Relaxed surfaces of HgPd5 (Cm)

Miller indices refer to the conventional cell with roughly a = 4.8 Å, b = 8.3 Å, c = 13.6 Å, beta = 90.2°. A slab's termination, or an adsorbate's site, needn't be the most stable one. Unless it was free, the lattice is the bulk crystal's, which may come from another functional.

A (001) slab (3 Hg and 15 Pd atoms), relaxed in RPBE with the first 9 atoms held:
18
Lattice="4.956 0 0 2.478 4.2971 0 0 0 25.9592" pbc="T T F"
Hg 4.048 0 5.718
Pd 1.565 1.428 5.967
Pd 4.043 2.87 5.967
Pd 2.426 0 8.256
Pd 4.866 1.443 8.258
Pd 2.388 2.854 8.258
Hg 0.752 0 10.589
Pd 3.236 1.431 10.598
Pd 5.714 2.866 10.598
Pd 4.042 0 12.924
Pd 1.592 1.445 12.926
Pd 4.07 2.852 12.926
Pd 2.399 0 15.205
Pd 4.89 1.424 15.203
Pd 2.412 2.873 15.203
Pd 3.237 1.431 17.485
Pd 5.715 2.866 17.485
Hg 0.76 0 17.73

A (001) slab with H added as an adsorbate (1 H, 9 Hg and 45 Pd atoms), relaxed in RPBE with the first 27 atoms held:
55
Lattice="7.4341 4.2971 0 -7.4341 4.2971 0 0 0 25.9592" pbc="T T F"
Hg -6.669 4.297 5.726
Hg -1.712 4.297 5.726
Hg 3.244 4.297 5.726
Pd -1.714 1.431 5.967
Pd -4.192 2.866 5.967
Pd 0.764 2.866 5.967
Pd -4.192 5.728 5.967
Pd 0.764 5.728 5.967
Pd -1.714 7.163 5.967
Pd -5.03 4.297 8.249
Pd -0.074 4.297 8.249
Pd 4.882 4.297 8.249
Pd -0.063 1.426 8.25
Pd -2.541 2.871 8.25
Pd 2.415 2.871 8.25
Pd -2.541 5.723 8.25
Pd 2.415 5.723 8.25
Pd -0.063 7.168 8.25
Pd 1.588 1.443 10.528
Pd -0.89 2.854 10.528
Pd 4.066 2.854 10.528
Pd -3.383 4.297 10.527
Pd 1.573 4.297 10.527
Pd 6.529 4.297 10.527
Pd -0.89 5.74 10.528
Pd 4.066 5.74 10.528
Pd 1.588 7.151 10.528
Pd 0.753 2.864 12.845
Pd 0.753 5.73 12.845
Pd -1.726 1.433 12.855
Pd -4.2 2.865 12.854
Hg -6.68 4.297 12.868
Hg -1.726 4.297 12.867
Hg 3.232 4.297 12.867
Pd -4.2 5.73 12.854
Pd -1.726 7.161 12.855
Pd -0.083 1.453 15.196
Pd -2.569 2.843 15.217
Pd 2.393 2.844 15.193
Pd -5.002 4.297 15.201
Pd -0.058 4.297 15.191
Pd 4.903 4.297 15.204
Pd -2.569 5.751 15.217
Pd 2.393 5.75 15.193
Pd -0.083 7.141 15.196
Pd 1.599 1.434 17.496
Pd -0.896 2.869 17.502
Pd 4.084 2.885 17.543
Pd -0.896 5.725 17.502
Pd 4.084 5.709 17.543
Pd 1.599 7.16 17.496
Hg -3.368 4.297 17.742
Hg 1.548 4.297 17.686
Hg 6.602 4.297 17.706
H 3.994 4.297 18.526

A (001) slab with H added as an adsorbate (1 H, 9 Hg and 45 Pd atoms), relaxed in RPBE with the first 27 atoms held:
55
Lattice="7.4341 4.2971 0 -7.4341 4.2971 0 0 0 25.9592" pbc="T T F"
Hg -3.386 4.297 5.718
Hg 1.57 4.297 5.718
Hg 6.526 4.297 5.718
Pd 1.565 1.428 5.967
Pd -0.913 2.87 5.967
Pd 4.043 2.87 5.967
Pd -0.913 5.725 5.967
Pd 4.043 5.725 5.967
Pd 1.565 7.167 5.967
Pd -0.09 1.443 8.258
Pd -2.568 2.854 8.258
Pd 2.388 2.854 8.258
Pd -5.008 4.297 8.256
Pd -0.052 4.297 8.256
Pd 4.904 4.297 8.256
Pd -2.568 5.74 8.258
Pd 2.388 5.74 8.258
Pd -0.09 7.151 8.258
Pd -1.72 1.431 10.598
Pd -4.198 2.866 10.598
Pd 0.758 2.866 10.598
Hg -6.682 4.297 10.589
Hg -1.726 4.297 10.589
Hg 3.23 4.297 10.589
Pd -4.198 5.728 10.598
Pd 0.758 5.728 10.598
Pd -1.72 7.163 10.598
Pd 1.599 1.446 12.929
Pd -0.879 2.855 12.926
Pd 4.077 2.855 12.927
Pd -3.388 4.302 12.929
Pd 1.57 4.3 12.921
Pd 6.53 4.299 12.927
Pd 4.077 5.747 12.921
Pd -0.878 5.75 12.929
Pd 1.6 7.152 12.921
Pd -0.058 1.434 15.215
Pd -2.536 2.871 15.211
Pd 2.42 2.872 15.21
Pd -5.023 4.314 15.236
Pd -0.065 4.302 15.213
Pd 4.893 4.301 15.213
Pd -2.539 5.736 15.221
Pd 2.416 5.738 15.204
Pd -0.067 7.179 15.234
Pd -1.701 1.417 17.502
Pd -4.183 2.865 17.505
Pd 0.783 2.856 17.501
Pd 0.774 5.729 17.503
Pd -4.156 5.721 17.558
Pd -1.712 7.133 17.561
Hg -1.677 4.25 17.712
Hg -6.659 4.296 17.734
Hg 3.236 4.327 17.687
H -2.989 6.518 18.551

A (001) slab with H added as an adsorbate (1 H, 9 Hg and 45 Pd atoms), relaxed in RPBE with the first 27 atoms held:
55
Lattice="7.4341 4.2971 0 -7.4341 4.2971 0 0 0 25.9592" pbc="T T F"
Hg -6.669 4.297 5.726
Hg -1.712 4.297 5.726
Hg 3.244 4.297 5.726
Pd -1.714 1.431 5.967
Pd -4.192 2.866 5.967
Pd 0.764 2.866 5.967
Pd -4.192 5.728 5.967
Pd 0.764 5.728 5.967
Pd -1.714 7.163 5.967
Pd -5.03 4.297 8.249
Pd -0.074 4.297 8.249
Pd 4.882 4.297 8.249
Pd -0.063 1.426 8.25
Pd -2.541 2.871 8.25
Pd 2.415 2.871 8.25
Pd -2.541 5.723 8.25
Pd 2.415 5.723 8.25
Pd -0.063 7.168 8.25
Pd 1.588 1.443 10.528
Pd -0.89 2.854 10.528
Pd 4.066 2.854 10.528
Pd -3.383 4.297 10.527
Pd 1.573 4.297 10.527
Pd 6.529 4.297 10.527
Pd -0.89 5.74 10.528
Pd 4.066 5.74 10.528
Pd 1.588 7.151 10.528
Pd -1.723 1.431 12.849
Pd 0.75 2.861 12.849
Pd -4.201 2.862 12.857
Hg -6.68 4.295 12.874
Hg -1.725 4.293 12.871
Hg 3.23 4.295 12.873
Pd -4.203 5.729 12.863
Pd 0.751 5.726 12.856
Pd -1.727 7.161 12.863
Pd -0.085 1.444 15.211
Pd -2.566 2.838 15.21
Pd 2.394 2.839 15.208
Pd -5.006 4.291 15.211
Pd -0.053 4.292 15.211
Pd 4.901 4.288 15.209
Pd -2.565 5.744 15.21
Pd 2.39 5.742 15.205
Pd -0.088 7.138 15.208
Pd 1.583 1.435 17.509
Pd -0.909 2.861 17.515
Pd -0.93 5.718 17.512
Pd 4.057 5.691 17.509
Pd 1.571 7.155 17.51
Pd 4.055 2.849 17.575
Hg -3.388 4.265 17.746
Hg 1.56 4.299 17.733
Hg 6.55 4.293 17.736
H 4.065 2.886 19.126

A (001) slab with S added as an adsorbate (9 Hg, 45 Pd and 1 S atoms), relaxed in RPBE with the first 27 atoms held:
55
Lattice="7.4341 4.2971 0 -7.4341 4.2971 0 0 0 25.9592" pbc="T T F"
Hg -6.669 4.297 5.726
Hg -1.712 4.297 5.726
Hg 3.244 4.297 5.726
Pd -1.714 1.431 5.967
Pd -4.192 2.866 5.967
Pd 0.764 2.866 5.967
Pd -4.192 5.728 5.967
Pd 0.764 5.728 5.967
Pd -1.714 7.163 5.967
Pd -5.03 4.297 8.249
Pd -0.074 4.297 8.249
Pd 4.882 4.297 8.249
Pd -0.063 1.426 8.25
Pd -2.541 2.871 8.25
Pd 2.415 2.871 8.25
Pd -2.541 5.723 8.25
Pd 2.415 5.723 8.25
Pd -0.063 7.168 8.25
Pd 1.588 1.443 10.528
Pd -0.89 2.854 10.528
Pd 4.066 2.854 10.528
Pd -3.383 4.297 10.527
Pd 1.573 4.297 10.527
Pd 6.529 4.297 10.527
Pd -0.89 5.74 10.528
Pd 4.066 5.74 10.528
Pd 1.588 7.151 10.528
Pd -1.729 1.434 12.861
Pd -4.199 2.865 12.862
Pd 0.753 2.866 12.855
Hg -6.682 4.298 12.865
Hg -1.722 4.298 12.864
Hg 3.23 4.298 12.865
Pd -4.199 5.73 12.862
Pd 0.753 5.729 12.855
Pd -1.729 7.162 12.861
Pd -0.085 1.456 15.197
Pd -2.576 2.842 15.225
Pd 2.396 2.852 15.204
Pd -5.01 4.298 15.199
Pd -0.056 4.298 15.212
Pd 4.889 4.298 15.204
Pd 2.396 5.743 15.203
Pd -2.575 5.754 15.224
Pd -0.085 7.14 15.197
Pd 1.586 1.442 17.488
Pd 4.083 2.841 17.537
Pd -0.943 2.867 17.503
Pd -0.942 5.729 17.503
Pd 4.083 5.756 17.537
Pd 1.586 7.154 17.488
Hg -3.398 4.298 17.744
Hg 1.418 4.298 17.737
Hg 6.613 4.298 17.667
S 3.548 4.298 19.224

A (001) slab with S added as an adsorbate (9 Hg, 45 Pd and 1 S atoms), relaxed in RPBE with the first 27 atoms held:
55
Lattice="7.4341 4.2971 0 -7.4341 4.2971 0 0 0 25.9592" pbc="T T F"
Hg -3.386 4.297 5.718
Hg 1.57 4.297 5.718
Hg 6.526 4.297 5.718
Pd 1.565 1.428 5.967
Pd -0.913 2.87 5.967
Pd 4.043 2.87 5.967
Pd -0.913 5.725 5.967
Pd 4.043 5.725 5.967
Pd 1.565 7.167 5.967
Pd -0.09 1.443 8.258
Pd -2.568 2.854 8.258
Pd 2.388 2.854 8.258
Pd -5.008 4.297 8.256
Pd -0.052 4.297 8.256
Pd 4.904 4.297 8.256
Pd -2.568 5.74 8.258
Pd 2.388 5.74 8.258
Pd -0.09 7.151 8.258
Pd -1.72 1.431 10.598
Pd -4.198 2.866 10.598
Pd 0.758 2.866 10.598
Hg -6.682 4.297 10.589
Hg -1.726 4.297 10.589
Hg 3.23 4.297 10.589
Pd -4.198 5.728 10.598
Pd 0.758 5.728 10.598
Pd -1.72 7.163 10.598
Pd 1.595 1.453 12.929
Pd 4.074 2.848 12.924
Pd -0.883 2.853 12.924
Pd -3.386 4.298 12.923
Pd 1.569 4.299 12.926
Pd 6.518 4.301 12.928
Pd -0.886 5.742 12.925
Pd 4.072 5.742 12.929
Pd 1.593 7.153 12.92
Pd -0.072 1.441 15.215
Pd -2.537 2.875 15.21
Pd 2.391 2.887 15.232
Pd -5.026 4.304 15.199
Pd -0.076 4.295 15.213
Pd 4.883 4.324 15.236
Pd -2.546 5.735 15.215
Pd 2.412 5.73 15.2
Pd -0.07 7.167 15.197
Pd -1.733 1.392 17.549
Pd -4.187 2.867 17.471
Pd 0.756 5.72 17.472
Pd -4.216 5.761 17.485
Pd -1.732 7.197 17.489
Pd 0.802 2.855 17.553
Hg -6.641 4.242 17.66
Hg 3.229 4.315 17.727
Hg -1.793 4.429 17.722
S -0.75 2.613 19.236
